Relaxed point defects in VHg4AlSi2Rb8Te16 (P-42m)

Each is one defect in a periodic cell, named by the atoms that it adds and removes. Nearby atoms may have rearranged, and its site needn't be the most stable one. Unless it was free, the lattice is the bulk crystal's, which may come from another functional.

One interstitial Cu atom (Al2CuHg8Rb16Si4Te32V2, net moment 1 μB), relaxed in r2SCAN+rVV10 with the lattice free:
65
Lattice="-8.8006 -8.7515 -0.0102 -8.7548 8.7059 -0.0134 -0.0879 -26.1841 -14.4844" pbc="T T T"
Rb -13.196 -26.228 -14.499
Rb -8.821 -21.887 -14.492
V -8.814 -17.487 -14.482
Te -10.281 -27.655 -12.964
Te -16.162 -24.795 -13.012
Te -7.371 -24.767 -12.957
Te -10.271 -18.947 -13.011
Te -11.798 -23.304 -12.455
Te -3.024 -23.273 -12.459
Te -14.621 -20.456 -12.434
Te -5.862 -20.444 -12.449
Hg -8.592 -26.429 -11.011
Si -13.218 -21.902 -10.881
Si -4.441 -21.863 -10.868
Hg -8.836 -17.507 -10.93
Rb -4.322 -17.529 -10.853
Rb -8.855 -13.078 -10.874
Rb -8.845 -21.888 -10.826
Rb -13.176 -17.554 -10.827
Te -5.927 -14.63 -9.4
Te -14.608 -14.591 -9.321
Te -11.791 -11.743 -9.299
Te -11.847 -20.612 -9.168
Te -7.326 -18.919 -9.018
Te -10.296 -16.053 -9.005
Te -1.498 -15.968 -8.814
Te -7.415 -10.171 -8.802
Cu -2.877 -14.077 -7.789
Al -8.806 -17.485 -7.312
Hg -13.239 -13.158 -7.257
Rb -13.198 -17.465 -7.233
Rb -17.292 -13.105 -7.232
Rb -9.032 -13.131 -7.248
Hg -5.273 -13.113 -7.207
Rb -13.187 -8.856 -7.249
Al -8.849 -8.699 -7.098
Te -7.354 -16.008 -5.647
Te -1.452 -10.208 -5.634
Te -10.27 -10.208 -5.442
Te -7.304 -7.315 -5.442
Te -11.741 -5.831 -5.286
Te -11.78 -14.55 -5.213
Te -14.592 -11.705 -5.191
Te -5.907 -11.599 -5.069
Rb -13.204 -8.753 -3.665
Si -13.132 -4.395 -3.672
Rb -8.789 -4.371 -3.665
Hg -8.765 -0.038 -3.666
Rb -8.822 -13.21 -3.636
Rb -4.28 -8.709 -3.624
Si -4.379 -4.381 -3.622
Hg -8.794 -8.757 -3.522
Te -14.548 -5.816 -2.091
Te -11.728 -2.995 -2.068
Te -5.805 -5.794 -2.036
Te -2.957 -2.969 -2.032
Te -7.29 -1.474 -1.617
Te -10.212 1.427 -1.597
Te -10.233 -7.305 -1.458
Te -16.069 -1.504 -1.483
V -8.743 -0.022 -0.072
Hg -13.155 -4.415 -0.016
Rb -8.735 -4.354 -0.023
Rb -4.399 -0.038 -0.011
Hg -13.115 4.304 -0.021
